Relaxed surfaces of CaNi3ZnC (P6/mmm)

Miller indices refer to the conventional cell with roughly a = 5.2 Å, c = 6.7 Å. A slab's termination, or an adsorbate's site, needn't be the most stable one. Unless it was free, the lattice is the bulk crystal's, which may come from another functional.

A (10-11) slab with N added as an adsorbate (8 C, 8 Ca, 1 N, 24 Ni and 8 Zn atoms), relaxed in RPBE with the first 25 atoms held:
49
Lattice="8.5345 0 0 -3.2362 10.0002 0 0 0 22.5583" pbc="T T F"
Ca 2.446 0.818 6.155
Zn 5.266 4.436 6.892
Zn 3.613 9.502 6.867
Ni 1.142 8.742 7.14
Ni 2.85 3.606 7.173
Ni 0.032 1.421 7.537
Ni -0.708 3.905 7.502
Ni -1.504 6.387 7.457
C -0.644 8.105 7.539
Ni -2.396 8.901 7.489
C 1.023 3.067 7.555
Ca 3.323 6.603 7.672
Ca 5.338 1.742 8.143
C 1.027 0.33 8.784
Ni 1.226 4.585 8.81
C -0.58 5.339 8.777
Ni 0.403 7.033 8.841
Ni 2.053 1.995 8.865
Ni -0.425 9.54 8.882
Ni 6.167 4.702 9.319
Ni 4.517 9.795 9.325
Zn 2.071 8.924 9.41
Zn 3.627 3.969 9.504
Ca -2.337 7.496 9.929
Ca -0.455 2.648 10.129
Zn 2.117 6.168 10.491
Ni 1.245 0.35 10.725
Zn 3.686 1.221 10.652
Ni -0.444 5.461 10.744
Ni 6.186 0.559 11.203
Ni 5.341 3.114 11.199
Ni 3.692 8.117 11.218
C 6.306 4.828 11.283
Ni 4.492 5.572 11.293
C 4.751 9.786 11.285
Ca 0.445 8.399 11.929
Ca 2.398 3.545 12.371
C 6.402 2.042 12.492
Ni -2.651 8.83 12.533
Ni 8.134 1.233 12.569
Ni 7.221 3.761 12.592
Ni -2.021 6.256 12.598
C 4.481 6.972 12.679
Ni 2.63 6.477 12.822
Ni 4.638 1.409 12.926
Zn 2.199 0.693 13.18
Zn 0.365 5.651 13.235
N 5.217 7.396 13.687
Ca 3.444 9.186 13.979

A (10-11) slab (8 C, 8 Ca, 24 Ni and 8 Zn atoms), relaxed in RPBE with the first 25 atoms held:
48
Lattice="8.5345 0 0 -3.2362 10.0002 0 0 0 22.5583" pbc="T T F"
Ca 2.446 0.818 6.155
Zn 5.266 4.436 6.892
Zn 3.613 9.502 6.867
Ni 1.142 8.742 7.14
Ni 2.85 3.606 7.173
Ni 0.032 1.421 7.537
Ni -0.708 3.905 7.502
Ni -1.504 6.387 7.457
C -0.644 8.105 7.539
Ni -2.396 8.901 7.489
C 1.023 3.067 7.555
Ca 3.323 6.603 7.672
Ca 5.338 1.742 8.143
C 1.027 0.33 8.784
Ni 1.226 4.585 8.81
C -0.58 5.339 8.777
Ni 0.403 7.033 8.841
Ni 2.053 1.995 8.865
Ni -0.425 9.54 8.882
Ni 6.167 4.702 9.319
Ni 4.517 9.795 9.325
Zn 2.071 8.924 9.41
Zn 3.627 3.969 9.504
Ca -2.337 7.496 9.929
Ca -0.455 2.648 10.129
Zn 3.669 1.222 10.645
Zn 2.112 6.176 10.553
Ni 1.222 0.347 10.735
Ni -0.427 5.442 10.74
Ni 6.162 0.603 11.173
Ni 5.339 3.109 11.217
Ni 4.513 5.559 11.245
Ni 3.686 8.148 11.192
C 6.32 4.805 11.282
C 4.714 9.812 11.273
Ca 0.4 8.4 11.91
Ca 2.416 3.539 12.388
C 6.383 2.039 12.523
C 4.717 7.075 12.505
Ni 5.704 8.723 12.522
Ni 8.131 1.24 12.567
Ni 7.244 3.756 12.601
Ni 6.446 6.236 12.557
Ni 4.597 1.402 12.919
Ni 2.89 6.535 12.884
Zn 2.131 0.638 13.188
Zn 0.477 5.707 13.166
Ca 3.293 9.326 13.898

A (11-22) slab with C added as an adsorbate (11 C, 10 Ca, 30 Ni and 10 Zn atoms), relaxed in r2SCAN with the first 33 atoms held:
61
Lattice="8.3564 0 0 0 8.9092 0 0 0 24.6606" pbc="T T F"
Ni 0.152 0 6.378
Ca 0.902 4.455 6.562
Ca 5.17 0 6.671
Ni 2.788 2.13 6.949
Ni 2.788 6.779 6.949
Zn 5.137 3.01 7.005
Zn 5.137 5.899 7.005
C 0.996 1.501 7.054
C 0.996 7.408 7.054
Ni 7.616 2.223 7.329
Ni 7.616 6.686 7.329
Ni 2.026 0 7.828
Ni 6.802 4.455 8.253
Ni 1.202 2.282 8.82
Ni 1.202 6.627 8.82
Ca 7.759 0 9.003
Ca 3.486 4.455 8.969
Zn 3.649 1.439 9.058
C 7.773 2.975 9.062
C 7.773 5.934 9.062
Zn 3.649 7.47 9.058
Ni 6.005 2.241 9.318
Ni 6.005 6.668 9.318
Ni 0.424 4.455 9.769
Ni 5.227 0 10.325
Ni 7.985 2.23 10.834
Ni 7.985 6.679 10.834
Ca 2.024 0 11.08
C 6.202 1.488 11.08
Zn 2.024 2.982 11.08
Ca 6.202 4.455 11.08
Zn 2.024 5.927 11.08
C 6.202 7.421 11.08
Ni 4.414 2.22 11.329
Ni 4.414 6.689 11.329
Ni 7.172 0 11.85
Ni 3.628 4.454 12.365
Ni 6.392 2.22 12.851
Ni 6.392 6.689 12.851
Ca 0.555 4.454 13.01
Ca 4.58 0 13.144
C 4.607 2.962 13.094
C 4.607 5.947 13.093
Zn 0.389 1.426 13.186
Zn 0.389 7.483 13.186
Ni 2.84 2.254 13.353
Ni 2.841 6.655 13.353
Ni 5.545 4.454 13.87
Ni 1.9 0 14.504
Ni 4.787 2.191 14.832
Ni 4.787 6.718 14.832
C 2.998 1.522 15.137
Zn 7.235 3.123 15.098
Zn 7.236 5.785 15.098
C 2.998 7.387 15.137
Ni 1.325 2.662 15.194
Ni 1.326 6.247 15.194
Ca 7.097 0 15.444
C 0.912 4.455 15.481
Ni 3.878 0 15.762
Ca 3.451 4.454 15.88

A (11-22) slab with C added as an adsorbate (11 C, 10 Ca, 30 Ni and 10 Zn atoms), relaxed in r2SCAN with the first 33 atoms held:
61
Lattice="8.3564 0 0 0 8.9092 0 0 0 24.6606" pbc="T T F"
Ni 0.152 0 6.378
Ca 0.902 4.455 6.562
Ca 5.17 0 6.671
Ni 2.788 2.13 6.949
Ni 2.788 6.779 6.949
Zn 5.137 3.01 7.005
Zn 5.137 5.899 7.005
C 0.996 1.501 7.054
C 0.996 7.408 7.054
Ni 7.616 2.223 7.329
Ni 7.616 6.686 7.329
Ni 2.026 0 7.828
Ni 6.802 4.455 8.253
Ni 1.202 2.282 8.82
Ni 1.202 6.627 8.82
Ca 7.759 0 9.003
Ca 3.486 4.455 8.969
Zn 3.649 1.439 9.058
C 7.773 2.975 9.062
C 7.773 5.934 9.062
Zn 3.649 7.47 9.058
Ni 6.005 2.241 9.318
Ni 6.005 6.668 9.318
Ni 0.424 4.455 9.769
Ni 5.227 0 10.325
Ni 7.985 2.23 10.834
Ni 7.985 6.679 10.834
Ca 2.024 0 11.08
C 6.202 1.488 11.08
Zn 2.024 2.982 11.08
Ca 6.202 4.455 11.08
Zn 2.024 5.927 11.08
C 6.202 7.421 11.08
Ni 4.401 2.211 11.324
Ni 4.423 6.693 11.311
Ni 7.168 0.003 11.834
Ni 3.634 4.449 12.36
Ni 6.416 6.683 12.833
Ni 6.371 2.22 12.852
Zn 0.396 1.439 13.129
C 4.63 2.973 13.085
C 4.646 5.927 13.057
Zn 0.412 7.476 13.08
Ca 4.617 0.035 13.191
Ca 0.639 4.465 13.26
Ni 2.86 6.609 13.323
Ni 2.839 2.3 13.372
Ni 5.581 4.469 13.882
Ni 1.996 8.884 14.391
Ni 4.843 6.681 14.782
Ni 4.779 2.376 14.886
Zn 7.206 3.023 15.127
C 3.027 7.324 15.07
Ni 1.115 2.258 15.235
Zn 7.247 5.872 15.165
Ni 1.212 6.744 15.187
C 3.037 1.304 15.273
Ca 7.257 8.868 15.447
C 2.984 2.605 15.637
Ni 3.941 8.694 15.817
Ca 3.245 4.917 16.059

A (11-22) slab with O added as an adsorbate (10 C, 10 Ca, 30 Ni, 1 O and 10 Zn atoms), relaxed in r2SCAN with the first 33 atoms held:
61
Lattice="8.3564 0 0 0 8.9092 0 0 0 24.6606" pbc="T T F"
Ni 0.152 0 6.378
Ca 0.902 4.455 6.562
Ca 5.17 0 6.671
Ni 2.788 2.13 6.949
Ni 2.788 6.779 6.949
Zn 5.137 3.01 7.005
Zn 5.137 5.899 7.005
C 0.996 1.501 7.054
C 0.996 7.408 7.054
Ni 7.616 2.223 7.329
Ni 7.616 6.686 7.329
Ni 2.026 0 7.828
Ni 6.802 4.455 8.253
Ni 1.202 2.282 8.82
Ni 1.202 6.627 8.82
Ca 7.759 0 9.003
Ca 3.486 4.455 8.969
Zn 3.649 1.439 9.058
C 7.773 2.975 9.062
C 7.773 5.934 9.062
Zn 3.649 7.47 9.058
Ni 6.005 2.241 9.318
Ni 6.005 6.668 9.318
Ni 0.424 4.455 9.769
Ni 5.227 0 10.325
Ni 7.985 2.23 10.834
Ni 7.985 6.679 10.834
Ca 2.024 0 11.08
C 6.202 1.488 11.08
Zn 2.024 2.982 11.08
Ca 6.202 4.455 11.08
Zn 2.024 5.927 11.08
C 6.202 7.421 11.08
Ni 4.416 2.225 11.336
Ni 4.418 6.681 11.323
Ni 7.187 0.005 11.817
Ni 3.626 4.456 12.403
Ni 6.406 2.26 12.834
Ni 6.399 6.66 12.828
Zn 0.429 1.419 13.089
C 4.626 2.983 13.085
C 4.632 5.943 13.097
Zn 0.357 7.495 13.139
Ca 0.54 4.459 13.205
Ca 4.697 8.903 13.176
Ni 2.818 2.276 13.344
Ni 2.847 6.624 13.336
Ni 5.61 4.468 13.91
Ni 2.057 8.874 14.287
Ni 4.751 2.241 14.806
Ni 4.798 6.685 14.831
C 3.084 1.457 15.073
Zn 7.259 5.996 15.132
C 3.055 7.373 15.124
Ni 1.268 6.758 15.205
Ni 1.319 2.025 15.302
Zn 7.004 3.167 15.346
Ca 3.172 4.502 15.605
Ca 7.228 0.125 15.755
Ni 3.901 8.879 15.779
O 8.162 2.018 16.282

A (11-22) slab with O added as an adsorbate (10 C, 10 Ca, 30 Ni, 1 O and 10 Zn atoms), relaxed in r2SCAN with the first 33 atoms held:
61
Lattice="8.3564 0 0 0 8.9092 0 0 0 24.6606" pbc="T T F"
Ni 0.152 0 6.378
Ca 0.902 4.455 6.562
Ca 5.17 0 6.671
Ni 2.788 2.13 6.949
Ni 2.788 6.779 6.949
Zn 5.137 3.01 7.005
Zn 5.137 5.899 7.005
C 0.996 1.501 7.054
C 0.996 7.408 7.054
Ni 7.616 2.223 7.329
Ni 7.616 6.686 7.329
Ni 2.026 0 7.828
Ni 6.802 4.455 8.253
Ni 1.202 2.282 8.82
Ni 1.202 6.627 8.82
Ca 7.759 0 9.003
Ca 3.486 4.455 8.969
Zn 3.649 1.439 9.058
C 7.773 2.975 9.062
C 7.773 5.934 9.062
Zn 3.649 7.47 9.058
Ni 6.005 2.241 9.318
Ni 6.005 6.668 9.318
Ni 0.424 4.455 9.769
Ni 5.227 0 10.325
Ni 7.985 2.23 10.834
Ni 7.985 6.679 10.834
Ca 2.024 0 11.08
C 6.202 1.488 11.08
Zn 2.024 2.982 11.08
Ca 6.202 4.455 11.08
Zn 2.024 5.927 11.08
C 6.202 7.421 11.08
Ni 4.409 2.228 11.314
Ni 4.44 6.667 11.325
Ni 7.169 0.001 11.837
Ni 3.614 4.45 12.389
Ni 6.378 2.243 12.832
Ni 6.414 6.672 12.863
Ca 4.644 0.011 13.149
Zn 0.384 1.448 13.091
C 4.604 2.957 13.088
C 4.644 5.92 13.092
Zn 0.423 7.505 13.073
Ca 0.537 4.454 13.248
Ni 2.906 6.653 13.325
Ni 2.814 2.283 13.352
Ni 5.552 4.431 13.917
Ni 2.029 0.011 14.307
Ni 4.748 2.248 14.835
Ni 4.806 6.679 14.853
C 3.019 1.555 15.141
Zn 7.189 2.861 15.148
C 3.106 7.495 15.054
Ni 1.186 2.016 15.239
Zn 7.155 5.782 15.211
Ni 1.357 6.809 15.182
O 0.697 5.112 15.45
Ca 7.215 8.86 15.447
Ca 2.866 4.38 15.668
Ni 3.903 0.064 15.789

A (11-22) slab (10 C, 10 Ca, 30 Ni and 10 Zn atoms), relaxed in r2SCAN with the first 33 atoms held:
60
Lattice="8.3564 0 0 0 8.9092 0 0 0 24.6606" pbc="T T F"
Ni 0.152 0 6.378
Ca 0.902 4.455 6.562
Ca 5.17 0 6.671
Ni 2.788 2.13 6.949
Ni 2.788 6.779 6.949
Zn 5.137 3.01 7.005
Zn 5.137 5.899 7.005
C 0.996 1.501 7.054
C 0.996 7.408 7.054
Ni 7.616 2.223 7.329
Ni 7.616 6.686 7.329
Ni 2.026 0 7.828
Ni 6.802 4.455 8.253
Ni 1.202 2.282 8.82
Ni 1.202 6.627 8.82
Ca 7.759 0 9.003
Ca 3.486 4.455 8.969
Zn 3.649 1.439 9.058
C 7.773 2.975 9.062
C 7.773 5.934 9.062
Zn 3.649 7.47 9.058
Ni 6.005 2.241 9.318
Ni 6.005 6.668 9.318
Ni 0.424 4.455 9.769
Ni 5.227 0 10.325
Ni 7.985 2.23 10.834
Ni 7.985 6.679 10.834
Ca 2.024 0 11.08
C 6.202 1.488 11.08
Zn 2.024 2.982 11.08
Ca 6.202 4.455 11.08
Zn 2.024 5.927 11.08
C 6.202 7.421 11.08
Ni 4.422 2.232 11.325
Ni 4.421 6.678 11.324
Ni 7.178 0 11.834
Ni 3.624 4.455 12.39
Ni 6.401 2.239 12.845
Ni 6.4 6.67 12.844
Zn 0.401 1.439 13.101
C 4.633 2.975 13.099
C 4.633 5.935 13.098
Zn 0.4 7.468 13.1
Ca 4.647 0 13.158
Ca 0.564 4.453 13.194
Ni 2.847 2.282 13.338
Ni 2.847 6.627 13.338
Ni 5.599 4.455 13.91
Ni 2.023 0.001 14.331
Ni 4.787 2.224 14.833
Ni 4.788 6.686 14.831
C 3.05 1.501 15.106
C 3.052 7.409 15.105
Ni 1.26 2.135 15.21
Zn 7.265 3.01 15.154
Zn 7.266 5.904 15.154
Ni 1.262 6.778 15.209
Ca 7.242 0.004 15.484
Ca 3.149 4.456 15.601
Ni 3.894 0.001 15.782

A (10-10) slab (4 C, 4 Ca, 12 Ni and 4 Zn atoms), relaxed in r2SCAN with the first 12 atoms held:
24
Lattice="5.1437 0 0 0 6.5857 0 0 0 22.4443" pbc="T T F"
Zn 2.572 0 6.446
C 2.572 3.293 6.559
Ni 1.293 2.077 7.006
Ni 3.851 2.077 7.006
Ni 1.293 4.509 7.006
Ni 3.851 4.509 7.006
Zn 0 0 7.536
C 0 3.293 7.741
Ca 2.572 0 9.23
Ni 0 2.048 9.23
Ca 2.572 3.293 9.23
Ni 0 4.538 9.23
Zn 0 0 10.724
C 0 3.293 10.702
Ni 1.256 2.053 11.472
Ni 3.887 2.053 11.472
Ni 1.256 4.532 11.472
Ni 3.887 4.532 11.472
Zn 2.572 0 12.197
C 2.572 3.293 12.265
Ni 2.572 1.996 13.575
Ni 2.572 4.59 13.575
Ca 0 0 13.681
Ca 0 3.293 13.99

A (10-10) slab (4 C, 4 Ca, 12 Ni and 4 Zn atoms), relaxed in r2SCAN with the first 12 atoms held:
24
Lattice="5.1437 0 0 0 6.5857 0 0 0 22.4443" pbc="T T F"
Ca 0 3.293 6.005
Ca 0 0 6.26
Ni 2.572 1.992 6.363
Ni 2.572 4.594 6.363
Zn 2.572 0 7.747
C 2.572 3.293 7.666
Ni 1.286 2.048 8.487
Ni 3.858 2.048 8.487
Ni 1.286 4.538 8.487
Ni 3.858 4.538 8.487
Zn 0 0 9.23
C 0 3.293 9.23
Ca 2.572 0 10.688
Ni 0 2.043 10.725
Ca 2.572 3.293 10.691
Ni 0 4.543 10.725
C 0 3.293 12.207
Zn 0 0 12.398
Ni 1.294 2.076 12.933
Ni 3.85 2.076 12.933
Ni 1.294 4.509 12.933
Ni 3.85 4.509 12.933
C 2.572 3.293 13.377
Zn 2.572 0 13.482

A (10-10) slab with C added as an adsorbate (9 C, 8 Ca, 24 Ni and 8 Zn atoms), relaxed in r2SCAN with the first 24 atoms held:
49
Lattice="5.1437 6.5857 0 -5.1437 6.5857 0 0 0 22.4443" pbc="T T F"
Zn -2.572 6.586 6.446
Zn 2.572 6.586 6.446
C -2.572 3.293 6.559
C 2.572 3.293 6.559
Ni -1.293 2.077 7.006
Ni 1.293 2.077 7.006
Ni -1.293 4.509 7.006
Ni 1.293 4.509 7.006
Ni -1.293 8.663 7.006
Ni 1.293 8.663 7.006
Ni -1.293 11.095 7.006
Ni 1.293 11.095 7.006
Zn 0 0 7.536
Zn 0 6.586 7.536
C 0 3.293 7.741
C 0 9.879 7.741
Ni 0 2.048 9.23
Ca -2.572 3.293 9.23
Ca 2.572 3.293 9.23
Ni 0 4.538 9.23
Ca -2.572 6.586 9.23
Ca 2.572 6.586 9.23
Ni 0 8.633 9.23
Ni 0 11.124 9.23
C 0 3.293 10.709
Zn 0.007 6.586 10.726
Zn 5.137 6.586 10.726
C 0 9.879 10.709
Ni -1.267 2.062 11.48
Ni 1.266 2.064 11.489
Ni -1.266 4.522 11.489
Ni 1.267 4.524 11.48
Ni -1.266 8.65 11.489
Ni 1.267 8.648 11.48
Ni -1.267 11.11 11.48
Ni 1.266 11.107 11.489
Zn -2.572 6.586 11.952
Zn 2.572 6.586 12.205
C -2.572 3.322 12.358
C -2.572 9.85 12.358
Ni 2.572 4.606 13.587
Ni -2.572 4.858 13.618
Ni -2.572 8.313 13.618
Ni 2.572 8.565 13.587
Ca 0.039 6.586 13.699
Ca 5.105 6.586 13.699
Ca 0 3.293 13.924
Ca 0 9.879 13.924
C -2.572 6.586 14.112
